Relaxed structures: monolayer TiS3 on Pt3Sn(111)

The learned potential PET-MAD placed the sheet on the contact. DFT then relaxed the sheet and the contact's outer planes.

The sheet on a slab of the contact (Pt60S48Sn20Ti16), relaxed in r2SCAN+rVV10:
144
Lattice="0 10.012 0 -13.6042 -5.006 0 0 0 29.5474" pbc="T T F"
Sn -12.244 -2.503 7.072
Sn -6.802 -2.503 7.072
Sn -9.523 2.503 7.072
Sn -4.081 2.503 7.072
Sn -1.36 7.509 7.072
Pt -9.523 -2.503 7.327
Pt -10.883 0 7.327
Pt -8.162 0 7.327
Pt -5.442 0 7.327
Pt -2.721 0 7.327
Pt 0 0 7.327
Pt -12.244 2.503 7.327
Pt -6.802 2.503 7.327
Pt -1.36 2.503 7.327
Pt -10.883 5.006 7.327
Pt -8.162 5.006 7.327
Pt -5.442 5.006 7.327
Pt -2.721 5.006 7.327
Pt 0 5.006 7.327
Pt -4.081 7.509 7.327
Sn -12.244 0.834 9.546
Sn -6.802 0.834 9.546
Sn -1.36 0.834 9.546
Sn -9.523 5.84 9.546
Sn -4.081 5.84 9.546
Pt -12.244 -4.172 9.65
Pt -10.883 -1.669 9.65
Pt -8.162 -1.669 9.65
Pt -5.442 -1.669 9.65
Pt -9.523 0.834 9.65
Pt -4.081 0.834 9.65
Pt -10.883 3.337 9.65
Pt -8.162 3.337 9.65
Pt -5.442 3.337 9.65
Pt -2.721 3.337 9.65
Pt 0 3.337 9.65
Pt -6.802 5.84 9.65
Pt -1.36 5.84 9.65
Pt -2.721 8.343 9.65
Pt 0 8.343 9.65
Pt -10.883 -3.337 11.958
Pt -12.244 -0.834 11.958
Sn -9.523 -0.834 11.968
Pt -6.802 -0.834 11.958
Sn -4.081 -0.834 11.968
Pt -10.883 1.669 11.958
Pt -8.162 1.669 11.958
Pt -5.442 1.669 11.958
Pt -2.721 1.669 11.958
Pt 0 1.669 11.958
Sn -12.244 4.172 11.968
Pt -9.523 4.172 11.958
Sn -6.802 4.172 11.968
Pt -4.081 4.172 11.958
Sn -1.36 4.172 11.968
Pt -8.162 6.675 11.958
Pt -5.442 6.675 11.958
Pt -2.721 6.675 11.958
Pt 0 6.675 11.958
Pt -1.36 9.178 11.958
Sn -12.219 -2.426 14.242
Sn -6.802 -2.447 14.196
Pt -6.803 2.612 14.19
Pt -10.854 4.952 14.249
Sn -1.385 7.587 14.242
Pt -10.892 -0.042 14.271
Pt -2.708 -0.045 14.27
Sn -9.51 2.523 14.258
Sn -4.093 2.525 14.259
Pt -13.559 4.948 14.272
Pt -0.04 4.944 14.271
Pt -2.742 4.959 14.252
Pt -9.488 -2.553 14.397
Pt -8.154 0.079 14.355
Pt -5.444 0.084 14.355
Pt -12.257 2.345 14.373
Pt -1.35 2.345 14.375
Pt -8.184 5.057 14.387
Pt -5.411 5.052 14.39
Pt -4.12 7.459 14.398
S -12.132 4.974 16.227
S -1.471 4.979 16.231
S -8.68 -2.536 16.787
S -8.443 0.139 16.756
S -5.152 0.139 16.756
S -11.964 2.114 16.774
S -1.637 2.114 16.774
S -8.438 4.998 16.796
S -5.163 4.992 16.796
S -4.922 7.482 16.789
S -11.698 0.06 16.896
S -1.896 0.06 16.903
S -8.504 2.433 16.931
S -5.096 2.432 16.932
S -11.969 -3.092 17.009
S -1.631 6.925 17.008
Ti -6.798 6.27 18.152
Ti -10.093 1.223 18.305
Ti -6.799 1.25 18.283
Ti -3.505 1.223 18.306
Ti -10.006 6.163 18.366
Ti -3.593 6.162 18.361
Ti -13.451 1.065 18.451
Ti -0.15 1.068 18.455
S -10.184 -1.317 19.218
S -6.799 -1.279 19.176
S -13.581 3.663 19.195
S -10.214 3.717 19.182
S -6.799 3.718 19.226
S -3.385 3.716 19.182
S -0.016 3.662 19.195
S -3.414 8.695 19.219
S -11.884 -3.855 20.067
S -11.83 1.209 20.131
S -8.476 1.203 20.1
S -5.122 1.203 20.101
S -1.77 1.21 20.134
S -8.42 6.233 20.082
S -5.176 6.233 20.081
S -1.715 6.157 20.065
Ti -11.886 -1.325 20.975
Ti -8.48 -1.298 20.981
Ti -5.118 -1.298 20.981
Ti -11.888 3.722 21.002
Ti -8.489 3.71 20.977
Ti -5.109 3.71 20.977
Ti -1.71 3.722 21.002
Ti -1.712 8.687 20.975
S -13.596 -2.329 22.474
S -10.191 -2.334 22.473
S -6.799 -2.303 22.503
S -13.589 -0.291 22.471
S -10.2 -0.297 22.474
S -6.799 -0.266 22.482
S -3.398 -0.298 22.474
S -10.189 2.705 22.492
S -6.799 2.696 22.487
S -3.409 2.706 22.493
S -10.184 4.743 22.475
S -6.799 4.733 22.475
S -3.413 4.744 22.474
S -3.407 7.678 22.473
S -0.002 7.683 22.473
S -0.008 9.72 22.472

The sheet on a slab of the contact (Pt75S48Sn25Ti16), relaxed in r2SCAN+rVV10:
164
Lattice="0 10.012 0 -13.6042 -5.006 0 0 0 31.9096" pbc="T T F"
Sn -9.523 -0.834 7.071
Sn -4.081 -0.834 7.071
Sn -12.244 4.172 7.071
Sn -6.802 4.172 7.071
Sn -1.36 4.172 7.071
Pt -10.883 -3.337 7.34
Pt -12.244 -0.834 7.34
Pt -6.802 -0.834 7.34
Pt -10.883 1.669 7.34
Pt -8.162 1.669 7.34
Pt -5.442 1.669 7.34
Pt -2.721 1.669 7.34
Pt 0 1.669 7.34
Pt -9.523 4.172 7.34
Pt -4.081 4.172 7.34
Pt -8.162 6.675 7.34
Pt -5.442 6.675 7.34
Pt -2.721 6.675 7.34
Pt 0 6.675 7.34
Pt -1.36 9.178 7.34
Sn -12.244 -2.503 9.568
Sn -6.802 -2.503 9.568
Sn -9.523 2.503 9.568
Sn -4.081 2.503 9.568
Sn -1.36 7.509 9.568
Pt -9.523 -2.503 9.659
Pt -10.883 0 9.659
Pt -8.162 0 9.659
Pt -5.442 0 9.659
Pt -2.721 0 9.659
Pt 0 0 9.659
Pt -12.244 2.503 9.659
Pt -6.802 2.503 9.659
Pt -1.36 2.503 9.659
Pt -10.883 5.006 9.659
Pt -8.162 5.006 9.659
Pt -5.442 5.006 9.659
Pt -2.721 5.006 9.659
Pt 0 5.006 9.659
Pt -4.081 7.509 9.659
Sn -12.244 0.834 11.939
Sn -6.802 0.834 11.939
Sn -1.36 0.834 11.939
Sn -9.523 5.84 11.939
Sn -4.081 5.84 11.939
Pt -12.244 -4.172 11.985
Pt -10.883 -1.669 11.985
Pt -8.162 -1.669 11.985
Pt -5.442 -1.669 11.985
Pt -9.523 0.834 11.985
Pt -4.081 0.834 11.985
Pt -10.883 3.337 11.985
Pt -8.162 3.337 11.985
Pt -5.442 3.337 11.985
Pt -2.721 3.337 11.985
Pt 0 3.337 11.985
Pt -6.802 5.84 11.985
Pt -1.36 5.84 11.985
Pt -2.721 8.343 11.985
Pt 0 8.343 11.985
Pt -10.883 -3.337 14.306
Pt -12.244 -0.834 14.306
Sn -9.523 -0.834 14.322
Pt -6.802 -0.834 14.306
Sn -4.081 -0.834 14.322
Pt -10.883 1.669 14.306
Pt -8.162 1.669 14.306
Pt -5.442 1.669 14.306
Pt -2.721 1.669 14.306
Pt 0 1.669 14.306
Sn -12.244 4.172 14.322
Pt -9.523 4.172 14.306
Sn -6.802 4.172 14.322
Pt -4.081 4.172 14.306
Sn -1.36 4.172 14.322
Pt -8.162 6.675 14.306
Pt -5.442 6.675 14.306
Pt -2.721 6.675 14.306
Pt 0 6.675 14.306
Pt -1.36 9.178 14.306
Pt -6.793 2.603 16.538
Sn -6.796 -2.457 16.56
Sn -12.217 -2.425 16.614
Pt -10.891 -0.059 16.612
Pt -2.728 -0.046 16.605
Sn -9.502 2.524 16.634
Sn -4.094 2.511 16.63
Pt -13.577 4.931 16.628
Pt -2.757 4.933 16.602
Pt -10.868 4.962 16.597
Pt -0.046 4.954 16.625
Sn -1.38 7.584 16.613
Pt -9.479 -2.557 16.737
Pt -8.164 0.083 16.712
Pt -5.46 0.06 16.711
Pt -12.237 2.338 16.721
Pt -1.34 2.336 16.722
Pt -8.196 5.037 16.736
Pt -5.425 5.054 16.737
Pt -4.102 7.45 16.738
S -12.143 4.957 18.575
S -1.472 4.96 18.574
S -8.675 -2.551 19.145
S -8.456 0.117 19.114
S -5.154 0.122 19.113
S -11.962 2.108 19.133
S -1.641 2.106 19.131
S -4.927 7.466 19.144
S -8.451 5.006 19.155
S -5.165 4.997 19.153
S -11.724 0.053 19.279
S -1.885 0.053 19.283
S -8.519 2.444 19.287
S -5.094 2.434 19.282
S -11.972 -3.111 19.36
S -1.633 6.905 19.358
Ti -6.804 6.262 20.516
Ti -6.807 1.243 20.627
Ti -10.097 1.217 20.663
Ti -3.511 1.217 20.664
Ti -10.005 6.163 20.738
Ti -3.603 6.159 20.73
Ti -13.443 1.071 20.82
Ti -0.163 1.072 20.82
S -6.804 -1.281 21.534
S -10.22 3.717 21.544
S -3.389 3.715 21.54
S -10.189 -1.322 21.579
S -13.583 3.662 21.558
S -6.805 3.717 21.58
S -0.023 3.661 21.558
S -3.419 8.691 21.578
S -11.889 -3.856 22.429
S -8.421 6.233 22.448
S -5.184 6.233 22.445
S -1.72 6.155 22.425
S -11.828 1.209 22.498
S -8.479 1.202 22.454
S -5.131 1.202 22.453
S -1.779 1.21 22.497
Ti -11.891 -1.328 23.337
Ti -8.484 -1.297 23.341
Ti -5.124 -1.296 23.34
Ti -8.494 3.709 23.335
Ti -5.115 3.708 23.333
Ti -1.717 8.684 23.334
Ti -11.892 3.721 23.366
Ti -1.716 3.721 23.364
S -13.602 -2.33 24.836
S -10.195 -2.335 24.835
S -13.595 -0.292 24.832
S -10.205 -0.298 24.834
S -6.804 -0.264 24.842
S -3.404 -0.298 24.832
S -6.804 2.694 24.843
S -10.187 4.742 24.837
S -6.804 4.73 24.833
S -3.421 4.743 24.833
S -3.412 7.678 24.833
S -0.007 7.681 24.836
S -0.015 9.719 24.834
S -6.803 -2.301 24.865
S -10.191 2.704 24.853
S -3.417 2.704 24.851
